Relaxed structures from a DFT study of C on N's site next to interstitial H in Si2N2O (Cmc21)

They can include metastable forms, forms that only their symmetry keeps from distorting, and reference structures, such as a clean host or a free molecule. Many lattices were held, and may come from another functional. Learned potentials proposed many of the starting structures, and made any amorphous part.

A supercell with the defect (1 C, 1 H, 31 N, 16 O and 32 Si atoms), relaxed in r2SCAN:
81
Lattice="8.8847 5.501 0 4.4423 -8.2515 4.8559 4.4423 2.7505 -9.7118" pbc="T T T"
H 8.147 4.226 -9.343
Si 7.313 -0.837 -7.287
Si 6.015 1.918 -7.284
Si 11.762 1.918 -7.288
Si 10.474 4.679 -7.258
O 4.452 1.594 -6.985
O 8.93 4.336 -6.877
N 6.952 0.678 -6.536
N 10.81 0.692 -6.536
N 6.392 3.421 -6.513
N 11.433 3.44 -6.542
N 15.261 3.429 -6.529
N 10.834 6.2 -6.533
Si 6.016 -1.926 -4.853
Si 11.822 -1.861 -4.895
Si 7.308 0.826 -4.857
Si 10.445 0.824 -4.86
Si 16.224 0.84 -4.852
Si 11.767 3.57 -4.86
Si 10.451 6.331 -4.86
Si 6.003 3.572 -4.846
O 13.379 -1.427 -4.667
O 8.905 -4.279 -4.595
O 8.878 1.163 -4.599
O 13.333 3.904 -4.586
C 11.653 -3.534 -4.172
N 6.383 -3.439 -4.103
N 6.947 -0.686 -4.104
N 10.814 -0.698 -4.111
N 15.898 -0.684 -4.103
N 6.368 2.058 -4.098
N 11.389 2.057 -4.11
N 10.825 4.809 -4.124
Si 10.456 4.658 -2.453
Si 6.008 -3.579 -2.43
Si 11.808 -3.594 -2.362
Si 7.308 -0.828 -2.428
Si 10.453 -0.84 -2.431
Si 16.219 -0.818 -2.419
Si 6.006 1.921 -2.423
Si 11.753 1.91 -2.434
O 8.879 -1.165 -2.178
O 4.432 1.595 -2.164
O 13.324 1.576 -2.18
O 8.889 4.32 -2.192
N 6.951 -4.808 -1.677
N 6.364 -2.061 -1.681
N 11.375 -2.074 -1.661
N 1.919 0.671 -1.711
N 6.933 0.68 -1.669
N 10.815 0.675 -1.678
N 6.402 3.425 -1.672
N 11.385 3.423 -1.687
Si 7.306 -4.665 -0.001
Si 2.851 -1.94 -0.008
Si 5.992 -1.912 -0.008
Si 11.747 -1.923 0.01
Si 1.562 0.796 -0.029
Si 7.295 0.836 0.004
Si 10.441 0.821 -0.002
Si 6.039 3.611 -0.002
O 4.419 -1.57 0.246
O 8.876 -4.333 0.257
O 13.321 -1.592 0.251
O 8.869 1.17 0.253
N 6.939 -6.18 0.747
N 6.36 -3.424 0.736
N 1.881 -0.73 0.735
N 11.391 2.048 0.748
N 11.38 -3.437 0.759
N 6.931 -0.679 0.753
N 10.81 -0.687 0.758
N 6.335 2.073 0.757
Si 7.301 -6.321 2.422
Si 6.006 -3.569 2.413
Si 11.764 -3.584 2.427
Si 10.455 -0.838 2.434
O 4.441 -3.921 2.678
O 8.886 -1.189 2.676
N 6.97 -4.785 3.145
N 11.406 -2.069 3.185

A supercell with the defect (1 C, 1 H, 31 N, 16 O and 32 Si atoms), relaxed in HSE06:
81
Lattice="8.8847 5.501 0 4.4423 -8.2515 4.8559 4.4423 2.7505 -9.7118" pbc="T T T"
H 8.141 4.23 -9.339
Si 7.31 -0.835 -7.286
Si 6.018 1.921 -7.282
Si 11.76 1.92 -7.288
Si 10.477 4.682 -7.256
O 4.452 1.614 -6.996
O 8.93 4.356 -6.885
N 6.94 0.674 -6.531
N 10.822 0.688 -6.532
N 6.404 3.418 -6.507
N 11.422 3.436 -6.538
N 15.272 3.425 -6.524
N 10.847 6.196 -6.527
Si 6.018 -1.928 -4.852
Si 11.82 -1.861 -4.894
Si 7.306 0.825 -4.856
Si 10.447 0.823 -4.859
Si 16.221 0.838 -4.851
Si 11.765 3.568 -4.86
Si 10.454 6.328 -4.858
Si 6.005 3.57 -4.844
O 13.379 -1.441 -4.678
O 8.905 -4.297 -4.604
O 8.878 1.145 -4.611
O 13.333 3.885 -4.596
C 11.646 -3.532 -4.169
N 6.395 -3.435 -4.098
N 6.935 -0.682 -4.099
N 10.825 -0.693 -4.106
N 15.886 -0.681 -4.098
N 6.379 2.062 -4.092
N 11.376 2.061 -4.106
N 10.836 4.812 -4.12
Si 10.457 4.66 -2.453
Si 6.01 -3.577 -2.429
Si 11.806 -3.591 -2.359
Si 7.306 -0.826 -2.427
Si 10.455 -0.837 -2.43
Si 16.217 -0.815 -2.417
Si 6.009 1.923 -2.421
Si 11.75 1.912 -2.433
O 8.879 -1.148 -2.192
O 4.433 1.612 -2.173
O 13.323 1.594 -2.193
O 8.888 4.338 -2.203
N 6.938 -4.811 -1.672
N 6.376 -2.065 -1.677
N 11.363 -2.077 -1.656
N 1.93 0.667 -1.707
N 6.922 0.676 -1.664
N 10.825 0.672 -1.673
N 6.414 3.421 -1.667
N 11.373 3.419 -1.682
Si 7.304 -4.667 0.001
Si 2.85 -1.943 -0.007
Si 5.995 -1.915 -0.007
Si 11.745 -1.925 0.012
Si 1.565 0.793 -0.029
Si 7.293 0.833 0.006
Si 10.443 0.819 0
Si 6.041 3.609 0
O 8.877 -4.352 0.247
O 4.42 -1.591 0.235
O 13.322 -1.61 0.241
O 8.869 1.15 0.244
N 6.372 -3.421 0.741
N 1.894 -0.726 0.74
N 6.928 -6.177 0.753
N 11.368 -3.433 0.764
N 6.919 -0.676 0.758
N 10.823 -0.683 0.763
N 6.344 2.076 0.762
N 11.379 2.051 0.753
Si 7.299 -6.32 2.424
Si 6.008 -3.567 2.413
Si 11.761 -3.582 2.428
Si 10.458 -0.836 2.435
O 4.441 -3.903 2.665
O 8.887 -1.172 2.663
N 6.958 -4.788 3.15
N 11.395 -2.072 3.19

A supercell with the defect (1 C, 1 H, 31 N, 16 O and 32 Si atoms), relaxed in PBEsol:
81
Lattice="8.8847 5.501 0 4.4423 -8.2515 4.8559 4.4423 2.7505 -9.7118" pbc="T T T"
Si 7.317 -0.843 -7.289
Si 6.01 1.913 -7.287
Si 11.766 1.912 -7.291
Si 10.467 4.673 -7.26
O 4.453 1.557 -6.961
O 8.93 4.301 -6.854
N 11.452 3.443 -6.552
N 6.971 0.682 -6.545
N 10.79 0.695 -6.545
N 6.373 3.426 -6.523
N 15.241 3.432 -6.538
N 10.815 6.204 -6.542
Si 6.011 -1.921 -4.856
Si 11.828 -1.857 -4.897
Si 7.312 0.833 -4.86
Si 10.439 0.828 -4.862
Si 16.234 0.847 -4.854
Si 11.772 3.574 -4.863
Si 10.446 6.336 -4.862
Si 5.996 3.578 -4.849
O 8.91 -4.241 -4.572
O 13.379 -1.387 -4.649
O 8.877 1.198 -4.576
O 13.332 3.938 -4.563
C 11.676 -3.538 -4.182
N 6.368 -3.442 -4.112
N 6.964 -0.688 -4.113
N 10.797 -0.703 -4.12
N 15.919 -0.688 -4.112
N 6.348 2.055 -4.107
N 11.405 2.053 -4.119
N 10.807 4.805 -4.134
Si 10.451 4.653 -2.456
Si 6.003 -3.585 -2.433
Si 11.813 -3.6 -2.367
Si 7.312 -0.834 -2.431
Si 10.448 -0.846 -2.434
Si 16.225 -0.824 -2.421
Si 6.001 1.916 -2.425
Si 11.757 1.904 -2.437
O 8.878 -1.203 -2.159
O 13.324 1.538 -2.161
O 8.889 4.281 -2.172
O 4.431 1.559 -2.14
N 6.969 -4.804 -1.686
N 6.344 -2.058 -1.691
N 11.392 -2.071 -1.67
N 1.9 0.675 -1.719
N 6.95 0.683 -1.678
N 10.795 0.678 -1.687
N 6.384 3.429 -1.68
N 11.404 3.426 -1.696
Si 7.309 -4.658 -0.003
Si 2.855 -1.933 -0.011
Si 5.985 -1.905 -0.012
Si 11.751 -1.917 0.007
Si 1.562 0.805 -0.03
Si 7.298 0.843 0.002
Si 10.434 0.827 -0.004
Si 6.034 3.619 -0.003
O 8.875 -4.295 0.279
O 13.321 -1.557 0.273
O 4.417 -1.531 0.267
O 8.867 1.207 0.275
H 3.74 1.472 0.352
N 6.956 -6.183 0.739
N 6.338 -3.427 0.727
N 1.861 -0.732 0.726
N 6.947 -0.682 0.744
N 10.791 -0.689 0.749
N 11.408 2.045 0.739
N 6.311 2.07 0.748
N 11.397 -3.44 0.75
Si 7.305 -6.326 2.421
Si 5.999 -3.575 2.41
Si 11.769 -3.59 2.425
Si 10.45 -0.845 2.432
O 4.44 -3.96 2.698
O 8.886 -1.228 2.695
N 6.988 -4.78 3.136
N 11.427 -2.065 3.177

A supercell with the defect (1 C, 1 H, 31 N, 16 O and 32 Si atoms), relaxed in RPBE:
81
Lattice="8.8847 5.501 0 4.4423 -8.2515 4.8559 4.4423 2.7505 -9.7118" pbc="T T T"
Si 7.324 -0.852 -7.29
Si 6.002 1.902 -7.288
Si 11.773 1.904 -7.291
Si 10.461 4.665 -7.261
O 4.45 1.503 -6.947
O 8.929 4.249 -6.845
N 6.997 0.687 -6.554
N 10.767 0.7 -6.554
N 11.477 3.449 -6.56
N 10.786 6.21 -6.551
N 6.345 3.43 -6.533
N 15.217 3.437 -6.546
Si 6.006 -1.911 -4.857
Si 11.832 -1.85 -4.896
Si 7.32 0.843 -4.861
Si 10.435 0.837 -4.862
Si 16.238 0.856 -4.854
Si 5.99 3.587 -4.85
Si 11.779 3.585 -4.864
Si 10.439 6.346 -4.863
O 8.908 -4.192 -4.555
O 13.378 -1.347 -4.629
O 8.88 1.248 -4.56
O 13.333 3.991 -4.547
C 11.689 -3.542 -4.188
N 6.991 -0.692 -4.122
N 10.774 -0.709 -4.128
N 15.942 -0.691 -4.12
N 11.432 2.049 -4.128
N 6.326 2.052 -4.116
N 15.227 2.055 -4.121
N 10.783 4.803 -4.141
Si 10.444 4.644 -2.456
Si 5.997 -3.593 -2.434
Si 11.817 -3.611 -2.368
Si 10.443 -0.855 -2.435
Si 7.319 -0.842 -2.431
Si 16.23 -0.833 -2.422
Si 5.995 1.907 -2.428
Si 11.764 1.895 -2.437
O 8.889 4.229 -2.157
O 8.879 -1.253 -2.142
O 4.43 1.507 -2.135
O 13.325 1.488 -2.144
N 6.996 -4.798 -1.695
N 6.319 -2.052 -1.699
N 11.418 -2.068 -1.679
N 1.872 0.68 -1.728
N 6.976 0.688 -1.686
N 10.771 0.682 -1.696
N 6.356 3.433 -1.688
N 11.43 3.431 -1.704
Si 7.315 -4.648 -0.004
Si 2.861 -1.924 -0.011
Si 5.98 -1.895 -0.012
Si 11.756 -1.908 0.006
Si 1.553 0.814 -0.03
Si 10.43 0.837 -0.005
Si 7.307 0.853 0.001
Si 6.027 3.628 -0.003
O 8.875 -4.245 0.296
O 4.417 -1.482 0.284
O 13.319 -1.507 0.291
O 8.87 1.258 0.29
H 3.739 1.463 0.345
N 6.979 -6.185 0.73
N 6.314 -3.431 0.719
N 11.421 -3.444 0.742
N 1.834 -0.737 0.718
N 6.973 -0.685 0.736
N 10.766 -0.694 0.741
N 11.435 2.04 0.73
N 6.294 2.068 0.742
Si 7.309 -6.335 2.418
Si 5.995 -3.584 2.41
Si 11.775 -3.599 2.424
Si 10.445 -0.853 2.431
O 4.442 -4.01 2.716
O 8.886 -1.276 2.712
N 7.014 -4.776 3.127
N 11.451 -2.061 3.169
